Relaxed structures: Im-3m Na(110) on P6/mmm VB2(10-12)

10 cells of Na(110) on 7 of VB2(10-12), with [001] along [14-5-3]; the film is strained by +1.0% and +0.0% in the plane and −0.3% along its normal. The learned potential PET-MAD placed the film on the substrate, for up to three pairs of terminations. DFT then relaxed up to 6 Å on each side of the interface, with the rest of the substrate held and the rest of the film rigid, and the same atoms of each slab alone.

The interface (B112Na40V56), relaxed in r2SCAN+rVV10:
208
Lattice="-5.9712 5.9825 0 -8.9568 -11.9649 0 0 0 33.6" pbc="T T F"
V -8.958 -11.934 6.582
V -11.943 -5.952 6.582
V -8.958 -5.952 6.582
V -5.972 -5.952 6.582
V -8.958 0.031 6.582
V -5.972 0.031 6.582
V -2.987 0.031 6.582
B -11.943 -8.188 6.864
B -8.958 -8.188 6.864
B -11.943 -2.206 6.864
B -8.958 -2.206 6.864
B -5.972 -2.206 6.864
B -2.987 -2.206 6.864
B -5.972 3.776 6.864
B -13.437 -7.457 7.042
B -10.451 -7.457 7.042
B -7.466 -7.457 7.042
B -10.451 -1.474 7.042
B -7.466 -1.474 7.042
B -4.48 -1.474 7.042
B -1.495 -1.474 7.042
V -10.45 -9.612 7.778
V -7.465 -9.612 7.778
V -10.45 -3.63 7.778
V -7.465 -3.63 7.778
V -4.479 -3.63 7.778
V -7.465 2.353 7.778
V -4.479 2.353 7.778
B -13.436 -5.919 8.1
B -10.451 -5.919 8.1
B -7.465 -5.919 8.1
B -4.479 -5.919 8.1
B -7.465 0.064 8.1
B -4.479 0.064 8.1
B -1.494 0.064 8.1
B -8.958 -11.141 8.548
B -11.944 -5.158 8.548
B -8.958 -5.158 8.548
B -5.972 -5.158 8.548
B -8.958 0.824 8.548
B -5.972 0.824 8.548
B -2.987 0.824 8.548
V -11.942 -7.418 9.05
V -8.957 -7.418 9.05
V -5.971 -7.418 9.05
V -8.957 -1.435 9.05
V -5.971 -1.435 9.05
V -2.985 -1.435 9.05
V -5.971 4.548 9.05
B -8.957 -9.654 9.439
B -11.943 -3.672 9.439
B -8.957 -3.672 9.439
B -5.972 -3.672 9.439
B -2.986 -3.672 9.439
B -5.972 2.311 9.439
B -2.986 2.311 9.439
B -10.45 -8.908 9.866
B -7.464 -8.908 9.866
B -10.45 -2.926 9.866
B -7.464 -2.926 9.866
B -4.479 -2.925 9.866
B -7.464 3.057 9.866
B -4.479 3.057 9.866
V -13.435 -5.186 10.297
V -10.45 -5.186 10.297
V -7.464 -5.186 10.297
V -4.479 -5.186 10.297
V -7.464 0.797 10.297
V -4.479 0.797 10.297
V -1.493 0.797 10.297
B -13.436 -7.426 10.734
B -10.45 -7.426 10.734
B -7.465 -7.426 10.734
B -10.45 -1.443 10.734
B -7.465 -1.443 10.734
B -4.479 -1.443 10.734
B -1.493 -1.443 10.734
B -11.942 -6.694 11.166
B -8.957 -6.694 11.166
B -5.971 -6.694 11.166
B -8.957 -0.711 11.166
B -5.971 -0.711 11.166
B -2.986 -0.711 11.166
B -5.971 5.271 11.166
V -11.942 -8.947 11.613
V -8.958 -8.946 11.613
V -11.944 -2.963 11.609
V -8.957 -2.963 11.606
V -5.971 -2.962 11.607
V -2.984 -2.961 11.607
V -5.969 3.02 11.61
B -8.957 -11.188 12.045
B -11.943 -5.205 12.04
B -8.956 -5.205 12.038
B -5.972 -5.205 12.039
B -8.956 0.778 12.039
B -5.969 0.777 12.041
B -2.984 0.777 12.045
B -10.451 -10.444 12.474
B -13.439 -4.459 12.469
B -10.451 -4.46 12.463
B -7.465 -4.459 12.463
B -4.481 -4.459 12.464
B -7.464 1.523 12.466
B -4.478 1.52 12.472
V -13.439 -6.697 12.887
V -10.451 -6.699 12.887
V -7.468 -6.697 12.884
V -10.456 -0.712 12.884
V -7.469 -0.714 12.885
V -4.482 -0.714 12.886
V -1.495 -0.714 12.889
B -10.45 -8.956 13.345
B -7.467 -8.95 13.341
B -10.453 -2.968 13.333
B -7.468 -2.97 13.334
B -4.481 -2.969 13.333
B -7.463 3.012 13.338
B -4.478 3.009 13.342
B -11.943 -8.185 13.77
B -8.96 -8.181 13.776
B -11.946 -2.195 13.766
B -8.961 -2.197 13.762
B -5.976 -2.2 13.761
B -2.986 -2.2 13.764
B -5.968 3.78 13.771
V -8.954 -10.449 14.193
V -11.944 -4.471 14.168
V -8.956 -4.468 14.169
V -5.974 -4.471 14.172
V -8.961 1.509 14.171
V -5.972 1.512 14.183
V -2.986 1.511 14.2
B -11.942 -6.708 14.745
B -8.961 -6.699 14.745
B -5.971 -6.694 14.74
B -8.963 -0.718 14.741
B -5.981 -0.717 14.731
B -2.985 -0.718 14.734
B -5.964 5.263 14.742
B -13.423 -5.969 15.195
B -10.46 -5.97 15.202
B -7.468 -5.969 15.222
B -4.475 -5.965 15.216
B -7.478 0.011 15.204
B -4.485 0.003 15.212
B -1.487 0.007 15.215
V -10.459 -8.288 15.377
V -7.464 -8.276 15.379
V -10.452 -2.299 15.368
V -7.472 -2.307 15.368
V -4.489 -2.303 15.366
V -7.462 3.678 15.376
V -4.474 3.672 15.377
B -13.414 -4.422 16.011
B -10.455 -4.419 15.995
B -7.462 -4.417 16.035
B -4.479 -4.41 16.023
B -4.49 1.543 16.046
B -7.483 1.557 16.015
B -10.439 -10.415 16.053
B -8.964 -3.655 16.228
B -11.933 -3.632 16.212
B -2.995 -3.613 16.194
B -8.943 -9.639 16.296
B -5.974 -3.623 16.264
B -5.988 2.32 16.271
B -2.99 2.322 16.302
Na -9.166 -6.082 17.543
Na -5.886 -6.074 17.532
Na -6.109 -0.358 17.471
Na -2.954 -0.32 17.497
Na -5.753 5.747 17.497
Na -9.098 -2.153 18.331
Na -10.398 -9.164 18.49
Na -12.918 -3.436 18.526
Na -4.739 2.663 18.515
Na -8.598 1.844 18.578
Na -11.86 -7.19 21.122
Na -8.157 -6.936 21.157
Na -7.396 -3.386 21.156
Na -4.071 -2.399 21.214
Na -10.505 -0.183 21.223
Na -6.533 3.991 21.219
Na -6.892 0.275 21.261
Na -3.301 1.05 21.314
Na -8.709 -10.494 21.408
Na -10.931 -3.746 21.378
Na -10.219 -8.889 24.269
Na -6.636 -8.291 24.269
Na -13.205 -5.898 24.269
Na -9.622 -5.3 24.269
Na -6.039 -4.702 24.269
Na -9.025 -1.71 24.269
Na -5.442 -1.112 24.269
Na -1.859 -0.514 24.269
Na -8.428 1.879 24.269
Na -4.845 2.477 24.269
Na -8.726 -10.381 27.214
Na -11.712 -7.39 27.214
Na -8.129 -6.791 27.214
Na -11.115 -3.8 27.214
Na -7.532 -3.202 27.214
Na -3.949 -2.604 27.214
Na -10.517 -0.211 27.214
Na -6.935 0.388 27.214
Na -3.352 0.986 27.214
Na -6.338 3.977 27.214

The strained slab of Im-3m Na(110) alone (Na40), relaxed in r2SCAN+rVV10:
40
Lattice="-5.9712 5.9825 0 -8.9568 -11.9649 0 0 0 22.4" pbc="T T F"
Na -10.265 -8.936 6.734
Na -13.272 -5.951 6.693
Na -6.661 -8.321 6.802
Na -9.688 -5.341 6.798
Na -6.084 -4.741 6.783
Na -9.041 -1.763 6.781
Na -5.485 -1.158 6.754
Na -1.908 -0.56 6.763
Na -8.485 1.831 6.763
Na -4.894 2.419 6.811
Na -8.732 -10.409 9.689
Na -11.76 -7.401 9.697
Na -8.175 -6.823 9.731
Na -11.14 -3.813 9.744
Na -7.568 -3.241 9.73
Na -3.984 -2.631 9.712
Na -10.548 -0.239 9.722
Na -6.963 0.35 9.712
Na -3.359 0.963 9.734
Na -6.374 3.949 9.733
Na -10.222 -8.876 12.711
Na -6.639 -8.278 12.711
Na -13.208 -5.885 12.711
Na -9.625 -5.287 12.711
Na -6.042 -4.688 12.711
Na -9.028 -1.697 12.711
Na -5.445 -1.099 12.711
Na -1.862 -0.5 12.711
Na -8.431 1.892 12.711
Na -4.848 2.491 12.711
Na -8.729 -10.367 15.657
Na -11.715 -7.376 15.657
Na -8.132 -6.778 15.657
Na -11.117 -3.787 15.657
Na -7.535 -3.189 15.657
Na -3.952 -2.59 15.657
Na -10.52 -0.197 15.657
Na -6.938 0.401 15.657
Na -3.355 0.999 15.657
Na -6.341 3.99 15.657

The interface (B112Na40V56), relaxed in r2SCAN+rVV10:
208
Lattice="-5.9712 5.9825 0 -8.9568 -11.9649 0 0 0 34.56" pbc="T T F"
B -11.942 -8.267 6.934
B -8.956 -8.267 6.934
B -11.942 -2.284 6.934
B -8.956 -2.284 6.934
B -5.971 -2.284 6.934
B -2.985 -2.284 6.934
B -5.971 3.698 6.934
B -13.435 -7.447 7.154
B -10.449 -7.447 7.154
B -7.464 -7.447 7.154
B -10.449 -1.464 7.154
B -7.464 -1.464 7.154
B -4.478 -1.464 7.154
B -1.492 -1.464 7.154
V -10.45 -9.561 7.737
V -7.465 -9.561 7.737
V -10.45 -3.579 7.737
V -7.465 -3.579 7.737
V -4.479 -3.579 7.737
V -7.465 2.404 7.737
V -4.479 2.404 7.737
B -13.435 -5.901 7.901
B -10.45 -5.901 7.901
B -7.464 -5.901 7.901
B -4.479 -5.901 7.901
B -7.464 0.082 7.901
B -4.479 0.082 7.901
B -1.493 0.082 7.901
B -8.957 -11.158 8.368
B -11.943 -5.175 8.368
B -8.957 -5.175 8.368
B -5.972 -5.175 8.368
B -8.957 0.807 8.368
B -5.972 0.807 8.368
B -2.986 0.807 8.368
V -11.942 -7.411 8.972
V -8.956 -7.411 8.972
V -5.971 -7.411 8.972
V -8.956 -1.428 8.972
V -5.971 -1.428 8.972
V -2.985 -1.428 8.972
V -5.971 4.554 8.972
B -8.957 -9.691 9.37
B -11.942 -3.709 9.37
B -8.957 -3.709 9.37
B -5.971 -3.709 9.37
B -2.986 -3.709 9.37
B -5.971 2.274 9.37
B -2.986 2.274 9.37
B -10.45 -8.926 9.805
B -7.464 -8.926 9.805
B -10.45 -2.943 9.805
B -7.464 -2.943 9.805
B -4.478 -2.943 9.805
B -7.464 3.039 9.805
B -4.478 3.039 9.805
V -13.435 -5.196 10.227
V -10.45 -5.196 10.227
V -7.464 -5.196 10.227
V -4.478 -5.196 10.227
V -7.464 0.786 10.227
V -4.478 0.786 10.227
V -1.493 0.786 10.227
B -13.435 -7.425 10.659
B -10.45 -7.425 10.659
B -7.464 -7.425 10.659
B -10.45 -1.443 10.659
B -7.464 -1.443 10.659
B -4.479 -1.443 10.659
B -1.493 -1.443 10.659
B -11.942 -6.683 11.086
B -8.957 -6.683 11.086
B -5.971 -6.683 11.086
B -8.957 -0.7 11.086
B -5.971 -0.7 11.086
B -2.986 -0.7 11.086
B -5.971 5.282 11.086
V -11.942 -8.94 11.518
V -8.957 -8.94 11.518
V -11.942 -2.957 11.518
V -8.957 -2.957 11.518
V -5.971 -2.957 11.518
V -2.986 -2.957 11.518
V -5.971 3.025 11.518
B -8.957 -11.187 11.959
B -11.944 -5.205 11.96
B -8.959 -5.204 11.959
B -5.972 -5.204 11.958
B -8.956 0.777 11.96
B -5.97 0.777 11.96
B -2.985 0.778 11.959
B -10.45 -10.448 12.388
B -13.437 -4.467 12.388
B -10.452 -4.466 12.39
B -7.466 -4.467 12.389
B -4.479 -4.468 12.388
B -7.463 1.513 12.39
B -4.478 1.514 12.392
V -13.431 -6.711 12.824
V -10.451 -6.707 12.823
V -7.465 -6.705 12.819
V -10.448 -0.724 12.822
V -7.461 -0.726 12.82
V -4.475 -0.73 12.817
V -1.489 -0.732 12.817
B -10.452 -8.961 13.261
B -7.466 -8.96 13.255
B -10.451 -2.977 13.257
B -7.465 -2.979 13.256
B -4.477 -2.984 13.257
B -7.46 2.995 13.261
B -4.477 2.998 13.267
B -11.946 -8.215 13.699
B -8.961 -8.21 13.686
B -11.944 -2.228 13.686
B -8.959 -2.23 13.69
B -5.97 -2.233 13.685
B -2.982 -2.239 13.685
B -5.967 3.743 13.695
V -8.957 -10.455 14.085
V -11.945 -4.476 14.09
V -8.963 -4.476 14.093
V -5.972 -4.477 14.09
V -8.956 1.499 14.091
V -5.97 1.496 14.092
V -2.986 1.5 14.089
B -11.948 -6.723 14.595
B -8.964 -6.721 14.588
B -5.976 -6.718 14.579
B -8.959 -0.738 14.582
B -5.968 -0.744 14.577
B -2.981 -0.748 14.566
B -5.967 5.237 14.572
B -13.437 -5.964 15.037
B -10.457 -5.969 15.047
B -7.472 -5.967 15.035
B -4.482 -5.966 15.044
B -7.463 0.009 15.041
B -4.471 0.003 15.038
B -1.489 0.013 15.004
V -10.454 -8.254 15.333
V -7.47 -8.249 15.309
V -10.456 -2.259 15.336
V -7.464 -2.263 15.324
V -4.472 -2.276 15.326
V -7.461 3.7 15.339
V -4.482 3.703 15.363
B -10.458 -4.404 16.046
B -10.451 -10.384 16.104
B -13.448 -4.388 16.13
B -7.466 -4.395 16.069
B -4.474 -4.41 16.118
B -4.468 1.542 16.117
B -7.457 1.555 16.138
B -8.969 -9.653 16.282
B -11.952 -3.671 16.252
B -8.964 -3.676 16.258
B -5.967 -3.678 16.257
B -2.974 -3.693 16.267
B -5.959 2.266 16.266
B -2.989 2.28 16.27
V -8.978 -11.882 16.54
V -11.96 -5.877 16.593
V -8.958 -5.885 16.594
V -5.993 -5.894 16.575
V -5.964 0.04 16.58
V -2.939 0.036 16.555
V -8.96 0.055 16.588
Na -7.517 -8.312 18.26
Na -10.938 -8.304 18.376
Na -7.412 -2.931 18.393
Na -4.185 -2.61 18.409
Na -6.723 3.64 18.398
Na -10.565 -3.491 18.503
Na -4.055 1.229 18.989
Na -14.32 -5.194 19.314
Na -7.391 0.44 19.302
Na -4.79 -6.086 19.393
Na -8.907 -5.89 20.15
Na -1.748 -0.67 21.647
Na -12.238 -6.026 21.777
Na -5.366 -1.17 21.802
Na -10.143 -9.098 21.936
Na -6.61 -8.449 21.885
Na -9.012 -2.169 21.895
Na -4.939 2.582 22.004
Na -6.186 -4.689 22.079
Na -8.585 1.793 22.075
Na -8.71 -10.521 24.915
Na -11.696 -7.53 24.915
Na -8.113 -6.932 24.915
Na -11.099 -3.941 24.915
Na -7.516 -3.342 24.915
Na -3.933 -2.744 24.915
Na -10.502 -0.351 24.915
Na -6.919 0.247 24.915
Na -3.336 0.845 24.915
Na -6.322 3.837 24.915
Na -10.203 -9.022 27.86
Na -6.62 -8.424 27.86
Na -13.188 -6.03 27.86
Na -9.606 -5.432 27.86
Na -6.023 -4.834 27.86
Na -9.009 -1.843 27.86
Na -5.426 -1.244 27.86
Na -1.843 -0.646 27.86
Na -8.411 1.747 27.86
Na -4.829 2.345 27.86
